Relaxed crystal structures

YMoSe3 (P4/mmm), relaxed in r2SCAN+rVV10:
{"group": "P4/mmm", "cell": {"a": 3.668, "c": 8.301}, "sites": [["Y", "1a", 0, 0, 0], ["Mo", "1d", 0.5, 0.5, 0.5], ["Se", "1b", 0, 0, 0.5], ["Se", "2h", 0.5, 0.5, 0.1847]]}

YMoSe3 (Pnma), relaxed in r2SCAN+rVV10:
{"group": "Pnma", "cell": {"a": 7.856, "b": 3.834, "c": 13.913}, "sites": [["Y", "4c", 0.4108, 0.25, 0.8345], ["Mo", "4c", 0.1207, 0.25, 0.0399], ["Se", "4c", 0.3018, 0.25, 0.2039], ["Se", "4c", 0.1607, 0.25, 0.4927], ["Se", "4c", 0.0272, 0.25, 0.8712]]}

YMoSe3 (P21/c), no spin, relaxed in r2SCAN+rVV10:
{"group": "P2_1/c", "cell": {"a": 7.338, "b": 13.915, "c": 8.085, "beta": 90.09}, "sites": [["Y", "4e", 0.1237, 0.8308, 0.4177], ["Y", "4e", 0.6263, 0.8309, 0.4042], ["Mo", "4e", 0.1524, 0.0358, 0.1261], ["Mo", "4e", 0.5974, 0.0373, 0.1318], ["Se", "4e", 0.1277, 0.2025, 0.3015], ["Se", "4e", 0.6213, 0.2034, 0.3033], ["Se", "4e", 0.3706, 0.99, 0.3548], ["Se", "4e", 0.8789, 0.992, 0.3309], ["Se", "4e", 0.1267, 0.8762, 0.0057], ["Se", "4e", 0.6243, 0.869, 0.0376]]}

YMoSe3 (P-1), relaxed in r2SCAN+rVV10:
{"group": "P-1", "cell": {"a": 6.716, "b": 5.921, "c": 11.693, "alpha": 80.54, "beta": 77.31, "gamma": 90.27}, "sites": [["Mo", "2i", 0.1521, 0.1952, -0.0025], ["Mo", "2i", 0.5973, 0.2034, -0.0039], ["Se", "2i", 0.0723, 0.8454, 0.1534], ["Se", "2i", 0.5558, 0.8827, 0.169], ["Se", "2i", 0.3251, 0.3806, 0.1311], ["Se", "2i", 0.8262, 0.379, 0.1149], ["Y", "2i", 0.2273, 0.0442, 0.3485], ["Y", "2i", 0.7336, 0.5595, 0.339], ["Se", "2i", 0.7933, 0.0513, 0.4036], ["Se", "2i", 0.2914, 0.5088, 0.4121]]}

YMoSe3 (P-1), relaxed in r2SCAN+rVV10:
{"group": "P-1", "cell": {"a": 13.544, "b": 5.945, "c": 11.945, "alpha": 79.32, "beta": 75.79, "gamma": 89.86}, "sites": [["Mo", "2i", 0.0734, 0.1904, 0.0048], ["Mo", "2i", 0.2949, 0.1967, 0.0089], ["Mo", "2i", 0.577, 0.1982, -0.0063], ["Mo", "2i", 0.8025, 0.2105, -0.0153], ["Se", "2i", 0.0255, 0.8353, 0.1554], ["Se", "2i", 0.2779, 0.8601, 0.1718], ["Se", "2i", 0.1531, 0.3604, 0.1476], ["Se", "2i", 0.411, 0.3718, 0.124], ["Se", "2i", 0.5398, 0.8436, 0.1413], ["Se", "2i", 0.7742, 0.8788, 0.1529], ["Se", "2i", 0.6646, 0.38, 0.1204], ["Se", "2i", 0.9082, 0.3794, 0.1075], ["Y", "2i", 0.2189, 0.097, 0.3584], ["Y", "2i", 0.4143, 0.5587, 0.3453], ["Y", "2i", 0.6398, 0.0573, 0.3464], ["Y", "2i", 0.8458, 0.5611, 0.3262], ["Se", "2i", 0.1924, 0.534, 0.4245], ["Se", "2i", 0.4164, 0.0426, 0.3999], ["Se", "2i", 0.6211, 0.5309, 0.4007], ["Se", "2i", 0.8396, 0.0428, 0.3943]]}

YMoSe3 (P-1), relaxed in r2SCAN+rVV10:
{"group": "P-1", "cell": {"a": 6.82, "b": 6.884, "c": 48.578, "alpha": 91.23, "beta": 88.76, "gamma": 120.45}, "sites": [["Mo", "2i", 0.1816, 0.644, 0.0207], ["Mo", "2i", 0.7919, 0.6486, 0.0159], ["Mo", "2i", 0.1817, 0.0442, 0.0208], ["Mo", "2i", 0.7235, 0.1149, 0.0224], ["Se", "2i", -0.1281, -0.0601, 0.0553], ["Se", "2i", 0.3772, -0.0526, 0.0567], ["Se", "2i", -0.1284, 0.4488, 0.0553], ["Se", "2i", 0.3859, 0.4489, 0.0356], ["Se", "2i", 0.1973, 0.6161, 0.12], ["Se", "2i", 0.6959, 0.6157, 0.12], ["Se", "2i", 0.1974, 0.1171, 0.12], ["Se", "2i", 0.697, 0.1163, 0.1201], ["Mo", "2i", -0.1403, -0.0471, 0.1533], ["Mo", "2i", 0.3594, -0.0473, 0.1534], ["Mo", "2i", -0.1404, 0.4525, 0.1533], ["Mo", "2i", 0.3585, 0.4524, 0.1535], ["Se", "2i", 0.1897, 0.6235, 0.1869], ["Se", "2i", 0.69, 0.6228, 0.1864], ["Se", "2i", 0.1899, 0.1225, 0.1869], ["Se", "2i", 0.6902, 0.1228, 0.1868], ["Se", "2i", 0.3674, -0.0231, 0.2565], ["Se", "2i", 0.0359, 0.31, 0.2565], ["Se", "2i", 0.7022, 0.6444, 0.2574], ["Y", "2i", 0.0333, -0.0167, 0.2873], ["Y", "2i", 0.3645, 0.6495, 0.2871], ["Y", "2i", 0.6994, 0.3139, 0.287], ["Se", "2i", 0.6944, -0.0103, 0.3263], ["Se", "2i", 0.0294, 0.6513, 0.3263], ["Se", "2i", 0.3623, 0.3198, 0.3263], ["Y", "2i", 0.3554, -0.0085, 0.361], ["Y", "2i", 0.0278, 0.3239, 0.3612], ["Se", "2i", 0.021, -0.0044, 0.3957], ["Se", "2i", 0.3483, 0.665, 0.3957], ["Se", "2i", 0.6884, 0.3205, 0.3956], ["Y", "2i", 0.6842, -0.0059, 0.4307], ["Y", "2i", 0.0084, 0.6645, 0.4304], ["Se", "2i", 0.3436, -0.0082, 0.4652], ["Se", "2i", 0.0028, 0.3376, 0.4653], ["Se", "2i", 0.6726, 0.6641, 0.4652], ["Y", "2i", 0.3376, 0.6651, 0.5002]]}

MoSe (C2/m), no spin, relaxed in r2SCAN+rVV10:
{"group": "C2/m", "cell": {"a": 11.167, "b": 7.062, "c": 8.471, "beta": 94.6}, "sites": [["Mo", "4i", 0.1001, 0, 0.3723], ["Mo", "4i", 0.3625, 0, 0.5875], ["Mo", "8j", 0.1625, 0.2009, 0.6167], ["Se", "4i", 0.0843, 0, 0.8303], ["Se", "4i", 0.4243, 0, 0.2838], ["Se", "8j", 0.1639, 0.2599, 0.184]]}

Mo5Se8 (R3m), relaxed in r2SCAN+rVV10:
{"group": "R3m", "cell": {"a": 7.078, "c": 19.535}, "sites": [["Mo", "3a", 0, 0, 0.006], ["Mo", "3a", 0, 0, 0.6717], ["Mo", "9b", 0.2028, 0.7972, 0.0056], ["Se", "3a", 0, 0, 0.4366], ["Se", "3a", 0, 0, 0.2412], ["Se", "9b", 0.8332, 0.1668, 0.0865], ["Se", "9b", 0.8345, 0.1655, 0.9245]]}

YMoSe3 (R32), relaxed in r2SCAN+rVV10:
{"group": "R32", "cell": {"a": 6.755, "c": 18.883}, "sites": [["Mo", "6c", 0, 0, 0.0914], ["Y", "6c", 0, 0, 0.407], ["Se", "9d", 0.2942, 0, 0], ["Se", "9e", 0.6631, 0, 0.5]]}

YMoSe3 (C2/m), relaxed in r2SCAN+rVV10:
{"group": "C2/m", "cell": {"a": 14.232, "b": 3.81, "c": 11.282, "beta": 129.62}, "sites": [["Mo", "4i", 0.2757, 0, 0.1163], ["Y", "4i", 0.5914, 0, 0.3409], ["Se", "4i", 0.2318, 0, 0.3314], ["Se", "4i", 0.3814, 0, 1.0075], ["Se", "4i", 0.0693, 0, 0.6897]]}

YRhSe3 (C2/m), no spin, relaxed in r2SCAN+rVV10:
{"group": "C2/m", "cell": {"a": 11.835, "b": 3.897, "c": 10.562, "beta": 109.05}, "sites": [["Rh", "4i", 0.3343, 0, 0.1512], ["Y", "4i", 0.6303, 0, 0.3382], ["Se", "4i", 0.3204, 0, 0.3863], ["Se", "4i", 0.3069, 0, 0.9104], ["Se", "4i", 0.0213, 0, 0.8118]]}

YMoSe3 (P-1), relaxed in r2SCAN+rVV10:
{"group": "P-1", "cell": {"a": 6.849, "b": 7.085, "c": 45.401, "alpha": 85.86, "beta": 89.84, "gamma": 119.49}, "sites": [["Mo", "2i", 0.3006, 0.3051, 0.9992], ["Mo", "2i", 0.7627, 0.3226, 0.9983], ["Se", "2i", 0.4043, 0.5461, 0.0409], ["Se", "2i", 0.906, 0.5754, 0.0375], ["Se", "2i", 0.4017, 0.0414, 0.0295], ["Se", "2i", 0.9044, 0.0686, 0.0309], ["Mo", "2i", 0.2505, 0.1759, 0.0686], ["Mo", "2i", 0.6848, 0.1979, 0.0679], ["Se", "2i", 0.0364, 0.3119, 0.1026], ["Se", "2i", 0.5309, 0.3233, 0.1069], ["Se", "2i", 0.0322, 0.8012, 0.0981], ["Se", "2i", 0.5351, 0.8232, 0.0941], ["Mo", "2i", 0.1544, 0.0476, 0.138], ["Mo", "2i", 0.6504, 0.0583, 0.1367], ["Mo", "2i", 0.2433, 0.6813, 0.1346], ["Mo", "2i", 0.6944, 0.6903, 0.1341], ["Se", "2i", 0.3402, 0.4292, 0.1664], ["Se", "2i", 0.8466, 0.4467, 0.1617], ["Se", "2i", 0.3441, -0.0713, 0.1758], ["Se", "2i", 0.8376, -0.0625, 0.175], ["Se", "2i", 0.4534, 0.6652, 0.2434], ["Se", "2i", 0.1237, 1.0011, 0.2438], ["Se", "2i", 0.7877, 0.3331, 0.2433], ["Y", "2i", 0.1046, 0.6469, 0.2749], ["Y", "2i", 0.4414, 0.3164, 0.2751], ["Y", "2i", 0.7723, 0.9818, 0.2747], ["Se", "2i", 0.7604, 0.6327, 0.3164], ["Se", "2i", 0.0937, 0.2865, 0.3165], ["Se", "2i", 0.4208, 0.9492, 0.3165], ["Y", "2i", 0.4051, 0.5978, 0.353], ["Y", "2i", 0.0824, 0.9356, 0.3536], ["Se", "2i", 0.0611, 0.5787, 0.39], ["Se", "2i", 0.3878, 0.2517, 0.39], ["Se", "2i", 0.727, 0.8964, 0.3898], ["Y", "2i", 0.7146, 0.5508, 0.4273], ["Y", "2i", 0.0312, 0.2175, 0.4261], ["Se", "2i", 0.3565, 0.5129, 0.4632], ["Se", "2i", 0.0163, 0.8713, 0.4633], ["Se", "2i", 0.686, 0.1916, 0.4632], ["Y", "2i", 0.3414, 0.1672, 0.5006]]}

YMoSe3 (P-1), relaxed in r2SCAN+rVV10:
{"group": "P-1", "cell": {"a": 6.931, "b": 7.099, "c": 33.418, "alpha": 91.57, "beta": 91.31, "gamma": 120.11}, "sites": [["Mo", "2i", 0.2493, 0.3183, -0.0025], ["Mo", "2i", 0.803, 0.2978, -0.0008], ["Se", "2i", 0.9376, 0.0815, 0.0427], ["Se", "2i", 0.4152, 0.1077, 0.036], ["Se", "2i", 0.9307, 0.5777, 0.0562], ["Se", "2i", 0.4327, 0.6082, 0.05], ["Y", "2i", 0.6061, 0.9985, 0.0961], ["Se", "2i", 0.2535, 0.9078, 0.1552], ["Se", "2i", 0.7629, 0.8777, 0.1637], ["Se", "2i", 0.2464, 0.4038, 0.1438], ["Se", "2i", 0.7457, 0.3687, 0.1504], ["Mo", "2i", 0.428, 0.2995, 0.1973], ["Mo", "2i", -0.0155, 0.2812, 0.1998], ["Mo", "2i", 0.9407, 0.6692, 0.2001], ["Mo", "2i", 0.3705, 0.6872, 0.1992], ["Se", "2i", 0.1183, 0.0618, 0.2422], ["Se", "2i", 0.6025, 0.0908, 0.2383], ["Se", "2i", 0.1089, 0.5619, 0.2558], ["Se", "2i", 0.6208, 0.6128, 0.2462], ["Y", "2i", 0.805, 0.9815, 0.3016], ["Y", "2i", 0.4785, 0.2869, 0.3027], ["Se", "2i", 0.8083, 0.6568, 0.3498], ["Se", "2i", 0.1556, 0.2949, 0.351], ["Se", "2i", 0.4816, 0.973, 0.3514], ["Y", "2i", 0.4826, 0.6506, 0.401], ["Y", "2i", 0.1594, 0.9774, 0.4022], ["Se", "2i", 0.1579, 0.6546, 0.4498], ["Se", "2i", 0.4887, 0.3349, 0.4503], ["Se", "2i", 0.8314, 0.9794, 0.4506], ["Y", "2i", 0.8407, 0.6641, 0.5006]]}

YMoSe3 (P-1), relaxed in r2SCAN+rVV10:
{"group": "P-1", "cell": {"a": 6.92, "b": 7.123, "c": 38.958, "alpha": 87.97, "beta": 92.47, "gamma": 119.82}, "sites": [["Mo", "2i", 0.2414, 0.3143, 0.9987], ["Mo", "2i", 0.8076, 0.2983, 0.9994], ["Se", "2i", 0.4376, 0.6079, 0.0414], ["Se", "2i", 0.9231, 0.5519, 0.0474], ["Se", "2i", 0.4163, 0.0939, 0.0313], ["Se", "2i", 0.9235, 0.0667, 0.0363], ["Mo", "2i", 0.2718, 0.2509, 0.0766], ["Se", "2i", 0.1185, 0.4002, 0.1231], ["Se", "2i", 0.6108, 0.4248, 0.1203], ["Se", "2i", 0.1016, 0.8849, 0.1132], ["Se", "2i", 0.6174, 0.9384, 0.1082], ["Mo", "2i", 0.2777, 0.1754, 0.1565], ["Mo", "2i", 0.7337, 0.1919, 0.1561], ["Mo", "2i", 0.3463, 0.7897, 0.1546], ["Mo", "2i", 0.7871, 0.813, 0.1543], ["Se", "2i", 0.468, 0.5588, 0.1924], ["Se", "2i", 0.9596, 0.5785, 0.1891], ["Se", "2i", 0.4468, 0.0484, 0.2024], ["Se", "2i", 0.9635, 0.0906, 0.1986], ["Y", "2i", 0.6597, 0.4018, 0.2453], ["Y", "2i", 0.3103, 0.6965, 0.2473], ["Se", "2i", 0.6493, 0.0534, 0.2863], ["Se", "2i", 0.991, 0.6935, 0.2887], ["Se", "2i", 0.3175, 0.3646, 0.2867], ["Y", "2i", 0.3228, 0.0333, 0.3308], ["Y", "2i", 0.9971, 0.3566, 0.3317], ["Se", "2i", 0.9917, 0.0186, 0.3721], ["Se", "2i", 0.323, 0.7001, 0.3723], ["Se", "2i", 0.6653, 0.3428, 0.3728], ["Y", "2i", 0.6711, 0.0122, 0.4163], ["Y", "2i", 0.9897, 0.6825, 0.415], ["Se", "2i", 0.336, 0.9946, 0.4576], ["Se", "2i", 0.994, 0.3528, 0.4575], ["Se", "2i", 0.6641, 0.6729, 0.4574], ["Y", "2i", 0.3411, 0.6653, 0.5006]]}

YRhSe3 (Pnma), no spin, relaxed in r2SCAN+rVV10:
{"group": "Pnma", "cell": {"a": 8.183, "b": 3.893, "c": 12.924}, "sites": [["Y", "4c", 0.4092, 0.25, 0.828], ["Rh", "4c", 0.176, 0.25, 0.0442], ["Se", "4c", 0.3154, 0.25, 0.2166], ["Se", "4c", 0.1471, 0.25, 0.4943], ["Se", "4c", -0.01, 0.25, 0.8945]]}

YRhSe3 (P-1), no spin, relaxed in r2SCAN+rVV10:
{"group": "P-1", "cell": {"a": 7.29, "b": 7.321, "c": 37.164, "alpha": 87.4, "beta": 93.47, "gamma": 121.3}, "sites": [["Rh", "2i", 0.2427, 0.2559, 0.9941], ["Rh", "2i", 0.7756, 0.2751, 1], ["Se", "2i", 0.4167, 0.5717, 0.036], ["Se", "2i", 0.9268, 0.5795, 0.0396], ["Se", "2i", 0.4212, 0.0845, 0.0333], ["Se", "2i", 0.932, 0.0882, 0.0363], ["Rh", "2i", 0.2755, 0.241, 0.0737], ["Se", "2i", 0.1185, 0.3966, 0.1141], ["Se", "2i", 0.6115, 0.3982, 0.113], ["Se", "2i", 0.1198, 0.9116, 0.1138], ["Se", "2i", 0.618, 0.9029, 0.1113], ["Rh", "2i", 0.2878, 0.2302, 0.1532], ["Rh", "2i", 0.7873, 0.2185, 0.1473], ["Rh", "2i", 0.2972, 0.7386, 0.1454], ["Rh", "2i", 0.7876, 0.7427, 0.1472], ["Se", "2i", 0.4707, 0.5771, 0.1859], ["Se", "2i", 0.9618, 0.5567, 0.186], ["Se", "2i", 0.4663, 0.0608, 0.1873], ["Se", "2i", 0.9546, 0.0576, 0.1859], ["Y", "2i", 0.6353, 0.3978, 0.2359], ["Y", "2i", 0.308, 0.7193, 0.2385], ["Se", "2i", 0.6234, 0.0669, 0.2818], ["Se", "2i", 0.9883, 0.6969, 0.2815], ["Se", "2i", 0.3042, 0.3774, 0.2806], ["Y", "2i", 0.3058, 0.0481, 0.3251], ["Y", "2i", 0.9885, 0.3663, 0.3254], ["Se", "2i", 0.9847, 0.0298, 0.3689], ["Se", "2i", 0.3006, 0.7152, 0.3688], ["Se", "2i", 0.6692, 0.3448, 0.3689], ["Y", "2i", 0.6643, 0.0131, 0.4127], ["Y", "2i", 0.9821, 0.6934, 0.4125], ["Se", "2i", 0.3457, 0.9912, 0.4563], ["Se", "2i", 0.9774, 0.3619, 0.4563], ["Se", "2i", 0.6615, 0.6766, 0.4563], ["Y", "2i", 0.3412, 0.6598, 0.5001]]}

YMoSe3 (C2/m), relaxed in r2SCAN+rVV10:
{"group": "C2/m", "cell": {"a": 14.171, "b": 3.749, "c": 8.175, "beta": 92.32}, "sites": [["Y", "4i", 0.1053, 0, 0.4007], ["Mo", "4i", 0.2932, 0, 0.1119], ["Se", "4i", 0.1211, 0, 0.0354], ["Se", "4i", 0.2501, 0, 0.6705], ["Se", "4i", 0.4477, 0, 0.3268]]}

YRhSe3 (C2/m), no spin, relaxed in r2SCAN+rVV10:
{"group": "C2/m", "cell": {"a": 14.14, "b": 3.826, "c": 8.117, "beta": 87.45}, "sites": [["Y", "4i", 0.1072, 0, 0.389], ["Rh", "4i", 0.3053, 0, 0.1586], ["Se", "4i", 0.1497, 0, 0.0269], ["Se", "4i", 0.2423, 0, 0.6588], ["Se", "4i", 0.4537, 0, 0.3299]]}

YMoSe3 (C2/m), relaxed in r2SCAN:
{"group": "C2/m", "cell": {"a": 14.253, "b": 3.764, "c": 8.218, "beta": 92.39}, "sites": [["Y", "4i", 0.1054, 0, 0.401], ["Mo", "4i", 0.2931, 0, 0.1122], ["Se", "4i", 0.1222, 0, 0.0348], ["Se", "4i", 0.2503, 0, 0.6708], ["Se", "4i", 0.4475, 0, 0.3277]]}
